Relaxed point defects in NbSbO5 (P-1)

Each is one defect in a periodic cell, named by the atoms that it adds and removes. Nearby atoms may have rearranged, and its site needn't be the most stable one. Unless it was free, the lattice is the bulk crystal's, which may come from another functional.

F in place of one O atom (FNb10O49Sb10, charge -1), loosely relaxed in r2SCAN:
70
Lattice="6.4328 4.995 -5.2734 -8.6288 4.4919 0.0038 2.2009 8.6198 5.3781" pbc="T T T"
Sb 3.953 5.349 -4.082
O -2.713 9.734 -3.976
Nb -1.309 10.974 -3.903
Nb 0.303 6.616 -3.804
O 3.645 3.585 -3.261
O 1.907 8.076 -3.278
F 5.96 7.728 -3.181
O -0.758 7.866 -2.844
O -3.121 6.194 -2.408
O 3.802 6.24 -2.395
O 1.96 10.773 -2.428
O 1.061 5.926 -1.978
O -0.719 10.504 -1.967
O 6.304 10.74 -2
Nb -4.21 7.388 -1.433
Nb 2.63 7.395 -1.402
Nb 0.947 12.003 -1.369
O -1.174 4.214 -1.269
O -2.917 8.755 -1.258
Sb 0.765 4.165 -1.153
O 3.758 8.821 -1.187
O 2.293 13.306 -1.191
Sb -0.972 8.726 -1.125
Sb 5.842 8.722 -1.138
Sb 4.243 13.251 -1.069
O -4.142 3.998 -0.643
O 2.735 4.025 -0.62
O 0.988 8.586 -0.634
O -0.586 13.045 -0.498
O 6.215 13.123 -0.544
O 0.669 2.42 -0.232
O -1.114 7.025 -0.183
O -2.888 11.38 -0.133
O 4.118 11.533 -0.132
O 2.361 16.044 -0.114
O -2.33 2.039 0.203
O -4.054 6.542 0.233
O 2.811 6.577 0.285
O 1.191 11.118 0.263
O -0.595 15.631 0.304
O -6.144 4.96 0.656
O 0.696 5.009 0.683
O -0.981 9.59 0.712
O -2.722 14.081 0.832
O 4.181 14.096 0.779
Sb -4.151 4.837 1.207
Sb -5.969 9.364 1.228
Sb 1.005 9.43 1.21
Sb -0.754 13.911 1.267
O -2.223 4.827 1.403
O -4.031 9.277 1.4
O 2.948 9.366 1.384
Nb -0.935 6.238 1.534
Nb -2.694 10.629 1.517
Nb 4.273 10.69 1.546
O 1.199 13.891 1.459
O 0.692 7.706 2.02
O -6.385 7.608 2.055
O -1.088 12.154 2.107
O -2.062 7.457 2.454
O -3.752 11.882 2.48
O 3.185 11.91 2.532
O -6.112 10.241 2.937
O 0.815 10.307 2.92
O -1.872 10.011 3.398
O -3.6 14.533 3.42
Nb 1.431 6.967 3.9
Nb -0.283 11.481 3.901
O 2.785 8.331 4.071
Sb -3.907 12.741 4.175

F in place of one O atom (FNb24O119Sb24, charge +1), loosely relaxed in r2SCAN:
168
Lattice="0.9474 8.1724 10.6926 -10.3536 9.0116 0.0263 -10.3585 -9.0951 -0.0823" pbc="T T T"
O -14.409 -2.534 0.142
O -7.524 -2.504 0.163
O -16.154 1.973 0.171
O -9.24 2.015 0.184
O -2.331 2.048 0.214
O -10.963 6.551 0.219
O -9.655 -4.062 0.614
O -18.257 0.404 0.594
O -11.36 0.46 0.629
O -4.463 0.496 0.661
O -13.089 4.983 0.658
O -6.181 5.013 0.675
Sb -14.568 -4.238 1.111
Sb -7.687 -4.207 1.125
Sb -16.248 0.267 1.126
Sb -9.393 0.306 1.148
Sb -2.5 0.349 1.177
Sb -11.12 4.837 1.174
O -12.622 -4.296 1.251
O -14.319 0.22 1.272
O -7.449 0.257 1.292
O -16.096 4.741 1.296
O -9.172 4.789 1.312
Nb -11.327 -2.927 1.417
Nb -19.785 1.438 1.354
Nb -13.019 1.591 1.448
O -10.885 9.375 1.383
Nb -6.145 1.614 1.469
Nb -14.775 6.093 1.47
Nb -7.856 6.127 1.49
O -16.612 -1.468 1.958
O -9.717 -1.456 1.985
O -18.434 3.033 1.988
O -11.432 3.076 2.003
O -4.535 3.102 2.028
O -13.159 7.601 2.025
F -10.705 -6.233 2.415
O -12.388 -1.733 2.417
O -5.482 -1.702 2.424
O -14.114 2.786 2.421
O -7.21 2.824 2.453
O -8.924 7.364 2.46
O -7.857 -3.335 2.833
O -16.517 1.181 2.806
O -9.571 1.193 2.85
O -2.661 1.235 2.877
O -11.294 5.722 2.875
O -4.393 5.748 2.894
O -10.524 -3.635 3.25
O -12.241 0.915 3.277
O -5.338 0.949 3.3
O -13.97 5.434 3.295
O -7.069 5.47 3.317
O -8.831 10.006 3.337
Nb -8.917 -2.108 3.813
Nb -17.556 2.388 3.821
Nb -10.637 2.405 3.834
Nb -3.749 2.436 3.853
Nb -12.369 6.927 3.855
Nb -5.463 6.955 3.877
O -14.514 -0.787 3.97
O -7.604 -0.766 3.99
O -16.239 3.726 3.979
O -9.331 3.76 4.011
O -2.423 3.795 4.015
O -11.061 8.281 4.034
Sb -12.568 -0.838 4.116
Sb -5.656 -0.813 4.126
Sb -14.284 3.673 4.121
Sb -7.388 3.711 4.155
Sb -9.12 8.222 4.175
Sb -0.506 3.783 4.253
O -10.596 -0.998 4.631
O -19.245 3.508 4.633
O -12.317 3.523 4.642
O -5.418 3.557 4.671
O -14.043 8.051 4.67
O -7.149 8.09 4.68
O -12.719 -2.545 5.084
O -14.45 1.972 5.091
O -7.542 2.003 5.122
O -16.16 6.485 5.105
O -9.266 6.517 5.131
O -10.994 11.05 5.131
O -8.767 -2.954 5.479
O -10.487 1.566 5.503
O -3.59 1.599 5.519
O -12.216 6.084 5.521
O -5.317 6.117 5.545
O -7.044 10.642 5.556
O -12.615 0.016 5.952
O -5.711 0.038 5.968
O -14.33 4.523 5.96
O -7.437 4.56 5.994
O -9.165 9.09 6.004
O -0.533 4.609 6.061
Sb -10.645 -0.136 6.47
Sb -19.257 4.364 6.488
Sb -12.361 4.373 6.48
Sb -5.469 4.41 6.512
Sb -14.095 8.899 6.509
Sb -7.195 8.929 6.526
O -8.698 -0.193 6.609
O -17.316 4.289 6.595
O -10.417 4.325 6.625
O -12.146 8.864 6.642
O -3.522 4.365 6.651
O -5.252 8.884 6.662
Nb -14.296 1.136 6.763
Nb -7.389 1.156 6.784
Nb -15.993 5.631 6.761
Nb -9.116 5.683 6.802
Nb -2.227 5.729 6.847
Nb -10.839 10.212 6.825
O -10.968 -1.888 7.311
O -12.688 2.621 7.319
O -5.79 2.651 7.346
O -14.413 7.141 7.337
O -7.514 7.175 7.358
O -9.235 11.701 7.38
O -15.364 2.345 7.745
O -17.091 6.844 7.722
O -8.46 2.354 7.787
O -10.186 6.895 7.779
O -3.297 6.936 7.815
O -11.908 11.42 7.802
O -10.822 0.75 8.174
O -12.542 5.261 8.181
O -5.649 5.298 8.213
O -14.276 9.788 8.212
O -7.375 9.823 8.223
O -9.084 14.348 8.269
O -6.597 0.479 8.62
O -15.221 4.989 8.606
O -8.322 5.024 8.632
O -10.048 9.544 8.644
O -1.418 5.058 8.666
O -3.142 9.569 8.678
Nb -11.9 1.959 9.149
Nb -4.992 1.985 9.164
Nb -13.608 6.469 9.16
Nb -6.719 6.515 9.188
Nb 0.19 6.546 9.215
Nb -8.44 11.032 9.213
O -8.841 -1.204 9.33
O -10.589 3.311 9.329
O -3.683 3.334 9.349
O -12.31 7.831 9.339
Sb -17.245 7.711 9.419
O -5.412 7.865 9.373
O -7.131 12.382 9.388
Sb -8.649 3.278 9.462
Sb -10.365 7.787 9.479
Sb -3.467 7.82 9.518
Sb -12.088 12.306 9.51
Sb -5.186 12.329 9.528
O -13.575 3.08 9.965
O -6.687 3.093 9.992
O -15.291 7.592 9.979
O -8.399 7.63 10
O -1.487 7.668 10.038
O -10.118 12.158 10.026
O -17.414 6.042 10.426
O -10.526 6.077 10.444
O -8.817 1.573 10.486
O -3.617 6.108 10.475
O -12.238 10.597 10.47
O -5.344 10.625 10.495

F in place of one O atom (FNb24O119Sb24, atomic moments summing to 0.9 μB), relaxed in r2SCAN:
168
Lattice="0.9474 8.1724 10.6926 -10.3536 9.0116 0.0263 -10.3585 -9.0951 -0.0823" pbc="T T T"
O -14.41 -2.526 0.15
O -7.526 -2.507 0.16
O -16.16 1.976 0.171
O -9.231 2.024 0.191
O -2.331 2.049 0.212
O -10.967 6.551 0.224
O -9.655 -4.061 0.606
O -18.261 0.398 0.59
O -11.361 0.461 0.633
O -4.46 0.496 0.659
O -13.092 4.977 0.659
O -6.184 5.011 0.676
Sb -14.562 -4.238 1.107
Sb -7.688 -4.212 1.119
Sb -16.242 0.266 1.122
Sb -9.382 0.306 1.144
Sb -2.495 0.344 1.174
Sb -11.119 4.832 1.17
O -12.616 -4.294 1.261
O -14.315 0.219 1.271
O -7.434 0.257 1.297
Nb -19.785 1.433 1.342
O -16.096 4.736 1.291
O -9.171 4.789 1.314
Nb -11.322 -2.917 1.417
Nb -13.013 1.59 1.441
O -10.883 9.362 1.374
Nb -6.138 1.625 1.466
Nb -14.78 6.09 1.467
Nb -7.855 6.128 1.489
O -16.608 -1.471 1.954
O -9.714 -1.456 1.979
O -18.432 3.027 1.974
O -11.432 3.068 1.996
O -4.536 3.102 2.022
O -13.157 7.594 2.02
F -10.713 -6.239 2.398
O -12.39 -1.721 2.414
O -5.482 -1.702 2.414
O -14.113 2.783 2.418
O -7.212 2.828 2.451
O -8.921 7.372 2.453
O -7.857 -3.353 2.831
O -16.522 1.179 2.801
O -9.564 1.192 2.856
O -2.657 1.225 2.873
O -11.3 5.71 2.875
O -4.397 5.745 2.897
O -10.527 -3.635 3.244
O -12.241 0.92 3.284
O -5.342 0.945 3.298
O -13.976 5.432 3.292
O -7.074 5.473 3.318
O -8.836 10.009 3.336
Nb -8.924 -2.127 3.806
Nb -17.562 2.389 3.82
Nb -10.635 2.395 3.831
Nb -3.754 2.419 3.851
Nb -12.374 6.921 3.851
Nb -5.462 6.952 3.875
O -14.517 -0.784 3.968
O -7.615 -0.772 3.967
O -16.24 3.724 3.977
O -9.335 3.76 4.007
O -2.448 3.797 3.997
O -11.065 8.276 4.026
Sb -12.57 -0.837 4.114
Sb -5.668 -0.816 4.122
Sb -14.287 3.668 4.118
Sb -7.392 3.711 4.152
Sb -0.522 3.773 4.246
Sb -9.124 8.225 4.172
O -10.599 -1 4.628
O -19.246 3.501 4.625
O -12.318 3.521 4.636
O -5.424 3.554 4.669
O -14.045 8.048 4.663
O -7.148 8.09 4.674
O -12.722 -2.547 5.078
O -14.452 1.966 5.086
O -7.548 2.001 5.118
O -16.169 6.475 5.09
O -9.266 6.515 5.118
O -11.015 11.029 5.118
O -8.754 -2.94 5.49
O -10.486 1.567 5.506
O -3.585 1.607 5.532
O -12.217 6.082 5.52
O -5.317 6.121 5.545
O -7.044 10.64 5.555
O -12.617 0.012 5.952
O -5.713 0.038 5.968
O -14.331 4.524 5.958
O -7.439 4.559 5.989
O -9.164 9.089 6
O -0.535 4.612 6.062
Sb -10.646 -0.14 6.466
Sb -19.25 4.367 6.485
Sb -12.357 4.368 6.474
Sb -5.471 4.41 6.507
Sb -14.084 8.9 6.506
Sb -7.195 8.926 6.52
O -8.698 -0.196 6.607
O -17.304 4.285 6.601
O -10.415 4.32 6.618
O -3.524 4.364 6.652
O -12.139 8.862 6.663
O -5.252 8.879 6.661
Nb -14.298 1.136 6.762
Nb -7.387 1.152 6.777
Nb -15.99 5.637 6.754
Nb -9.12 5.688 6.796
Nb -2.225 5.726 6.841
Nb -10.836 10.229 6.827
O -10.966 -1.892 7.309
O -12.69 2.616 7.308
O -5.79 2.648 7.344
O -14.415 7.141 7.334
O -7.514 7.169 7.347
O -9.237 11.699 7.378
O -15.367 2.346 7.736
O -17.097 6.847 7.716
O -8.459 2.348 7.784
O -10.195 6.894 7.763
O -3.294 6.937 7.812
O -11.917 11.437 7.798
O -10.827 0.745 8.17
O -12.541 5.25 8.177
O -5.655 5.296 8.208
O -14.277 9.787 8.216
O -7.376 9.81 8.22
O -9.079 14.345 8.277
O -6.599 0.479 8.619
O -15.227 4.988 8.606
O -8.329 5.023 8.625
O -10.054 9.541 8.644
O -1.421 5.062 8.671
O -3.146 9.57 8.678
Nb -11.907 1.955 9.146
Nb -4.993 1.981 9.158
Nb -13.614 6.453 9.154
Nb -6.722 6.515 9.186
Nb 0.191 6.539 9.213
Nb -8.449 11.015 9.207
O -8.843 -1.206 9.326
O -10.596 3.31 9.317
O -12.328 7.829 9.325
O -3.689 3.334 9.351
Sb -17.246 7.706 9.412
O -5.412 7.862 9.371
O -7.142 12.377 9.372
Sb -8.656 3.277 9.455
Sb -10.378 7.778 9.476
Sb -3.466 7.815 9.517
Sb -12.093 12.308 9.509
Sb -5.196 12.327 9.526
O -13.578 3.078 9.955
O -6.693 3.093 9.985
O -15.296 7.591 9.977
O -8.398 7.622 9.991
O -1.486 7.667 10.034
O -10.122 12.156 10.023
O -17.414 6.036 10.421
O -10.542 6.062 10.427
O -8.824 1.573 10.476
O -3.618 6.099 10.467
O -12.238 10.593 10.464
O -5.351 10.615 10.481

F in place of one O atom (FNb10O49Sb10, charge +1), loosely relaxed in HSE06:
70
Lattice="6.4328 4.995 -5.2734 -8.6288 4.4919 0.0038 2.2009 8.6198 5.3781" pbc="T T T"
Sb 3.938 5.344 -4.118
O -2.733 9.879 -3.924
Nb -1.263 11.008 -3.866
Nb 0.305 6.621 -3.805
O 3.63 3.601 -3.26
O 1.907 8.113 -3.255
O -0.747 7.835 -2.823
F 6.112 7.844 -2.751
O -3.16 6.205 -2.433
O 3.744 6.235 -2.43
O 1.976 10.756 -2.435
O 1.09 5.945 -1.985
O -0.675 10.468 -1.965
O 6.275 10.44 -1.945
Nb -4.215 7.397 -1.449
Nb 2.692 7.419 -1.434
Nb 0.961 11.946 -1.405
O -1.17 4.199 -1.296
O -2.892 8.714 -1.258
O 4.025 8.752 -1.264
O 2.287 13.258 -1.233
Sb 0.762 4.209 -1.131
Sb -0.954 8.696 -1.121
Sb 4.23 13.252 -1.07
Sb 5.934 8.772 -1.013
O -4.161 3.993 -0.652
O 2.718 4.019 -0.613
O 1.01 8.551 -0.614
O -0.732 13.07 -0.574
O 6.202 13.094 -0.555
O 0.605 2.514 -0.101
O -1.096 7.004 -0.139
O -2.823 11.524 -0.143
O 4.086 11.564 -0.079
O 2.37 16.07 -0.084
O -2.345 2.031 0.166
O -4.088 6.538 0.202
O 2.825 6.577 0.213
O 1.105 11.097 0.233
O -0.617 15.619 0.267
O -6.181 4.982 0.645
O 0.712 5.047 0.692
O -1 9.557 0.699
O 4.179 14.113 0.748
O -2.727 14.096 0.782
Sb -4.173 4.844 1.171
Sb -5.959 9.376 1.205
Sb 0.965 9.396 1.212
O -2.249 4.826 1.333
O -4.017 9.347 1.342
Sb -0.749 13.93 1.262
O 2.903 9.393 1.368
O 1.187 13.915 1.396
Nb -0.949 6.181 1.516
Nb -2.677 10.653 1.512
Nb 4.212 10.727 1.575
O -6.349 7.619 2.052
O 0.649 7.65 2.068
O -1.081 12.178 2.084
O -2.004 7.351 2.521
O -3.736 11.861 2.485
O 3.169 11.907 2.581
O -6.139 10.262 2.896
O 0.767 10.287 2.9
O -1.896 9.995 3.334
O -3.621 14.511 3.388
Nb 1.45 6.975 3.885
Nb -0.278 11.483 3.886
O 2.781 8.289 4.082
Sb -3.9 12.738 4.171

F in place of one O atom (FNb10O49Sb10, atomic moments summing to 0.9 μB), relaxed in HSE06:
70
Lattice="6.4328 4.995 -5.2734 -8.6288 4.4919 0.0038 2.2009 8.6198 5.3781" pbc="T T T"
Sb 3.944 5.343 -4.109
O -2.725 9.819 -3.959
Nb -1.292 10.998 -3.877
Nb 0.307 6.623 -3.798
O 3.637 3.597 -3.259
O 1.906 8.103 -3.263
F 6.047 7.786 -2.95
O -0.741 7.844 -2.822
O -3.15 6.204 -2.435
O 3.765 6.237 -2.429
O 1.96 10.77 -2.444
O 1.079 5.929 -1.985
O -0.691 10.477 -1.969
O 6.294 10.571 -1.979
Nb -4.21 7.39 -1.449
Nb 2.669 7.401 -1.425
Nb 0.955 11.969 -1.393
O -1.166 4.188 -1.284
O -2.896 8.717 -1.261
O 3.904 8.776 -1.232
O 2.293 13.264 -1.212
Sb 0.767 4.188 -1.136
Sb -0.957 8.708 -1.119
Sb 5.897 8.763 -1.056
Sb 4.238 13.251 -1.065
O -4.157 3.992 -0.644
O 2.726 4.017 -0.616
O 1.004 8.564 -0.62
O -0.662 13.053 -0.536
O 6.206 13.099 -0.55
O 0.638 2.473 -0.151
O -1.096 7.02 -0.149
O -2.845 11.459 -0.131
O 4.105 11.555 -0.088
O 2.37 16.064 -0.083
O -2.337 2.027 0.171
O -4.077 6.533 0.2
O 2.818 6.571 0.234
O 1.137 11.099 0.232
O -0.611 15.616 0.267
O -6.166 4.978 0.648
O 0.71 5.03 0.684
O -0.99 9.573 0.702
O -2.721 14.093 0.804
O 4.182 14.108 0.759
Sb -4.165 4.842 1.183
Sb -5.96 9.37 1.207
Sb 0.981 9.411 1.207
Sb -0.746 13.919 1.26
O -2.243 4.843 1.363
O -4.023 9.328 1.369
O 2.918 9.397 1.375
O 1.192 13.918 1.427
Nb -0.942 6.208 1.527
Nb -2.684 10.648 1.515
Nb 4.238 10.713 1.569
O 0.666 7.681 2.047
O -6.36 7.62 2.055
O -1.084 12.172 2.099
O -2.021 7.393 2.501
O -3.733 11.867 2.493
O 3.186 11.904 2.57
O -6.133 10.255 2.901
O 0.779 10.302 2.897
O -1.881 9.995 3.363
O -3.611 14.514 3.399
Nb 1.439 6.962 3.882
Nb -0.282 11.479 3.889
O 2.784 8.29 4.073
Sb -3.905 12.737 4.176

F in place of one O atom (FNb10O49Sb10, charge -1), loosely relaxed in HSE06:
70
Lattice="6.4328 4.995 -5.2734 -8.6288 4.4919 0.0038 2.2009 8.6198 5.3781" pbc="T T T"
Sb 3.95 5.35 -4.093
O -2.718 9.756 -3.987
Nb -1.315 10.979 -3.901
Nb 0.303 6.624 -3.791
O 3.646 3.597 -3.255
O 1.903 8.093 -3.27
F 5.972 7.722 -3.188
O -0.738 7.855 -2.817
O 1.939 10.783 -2.451
O -3.142 6.205 -2.434
O 3.777 6.247 -2.42
O 1.062 5.911 -1.985
O -0.721 10.491 -1.977
O 6.313 10.756 -2.015
Nb -4.208 7.383 -1.446
Nb 2.628 7.389 -1.411
Nb 0.948 11.999 -1.378
O -1.159 4.179 -1.271
O -2.905 8.724 -1.26
O 3.756 8.79 -1.171
O 2.304 13.274 -1.19
Sb 0.774 4.163 -1.141
Sb -0.966 8.726 -1.115
Sb 5.843 8.719 -1.112
Sb 4.249 13.251 -1.054
O -4.147 3.994 -0.633
O 2.736 4.016 -0.614
O 0.988 8.579 -0.629
O -0.57 13.034 -0.487
O 6.212 13.116 -0.538
O 0.686 2.424 -0.213
O -1.101 7.042 -0.154
O -2.882 11.393 -0.089
O 4.126 11.548 -0.096
O 2.371 16.059 -0.081
O -2.337 2.025 0.174
O -4.066 6.528 0.201
O 1.18 11.101 0.229
O 2.801 6.559 0.255
O -0.606 15.615 0.268
O -6.15 4.968 0.65
O 0.7 5.012 0.677
O -0.981 9.596 0.704
O -2.72 14.086 0.829
O 4.184 14.102 0.774
Sb -4.159 4.842 1.198
Sb -5.974 9.362 1.216
Sb 0.999 9.431 1.197
Sb -0.755 13.911 1.256
O -2.24 4.865 1.403
O -4.041 9.3 1.403
O 2.937 9.403 1.389
Nb -0.939 6.247 1.546
Nb -2.696 10.624 1.536
O 1.19 13.927 1.462
Nb 4.273 10.697 1.56
O 0.691 7.722 2.021
O -6.383 7.617 2.061
O -1.089 12.169 2.118
O -2.047 7.45 2.479
O -3.73 11.865 2.509
O 3.211 11.901 2.558
O -6.129 10.252 2.91
O 0.79 10.32 2.892
O -1.867 9.999 3.398
O -3.595 14.516 3.409
Nb 1.432 6.961 3.883
Nb -0.283 11.477 3.893
O 2.795 8.301 4.067
Sb -3.903 12.738 4.186
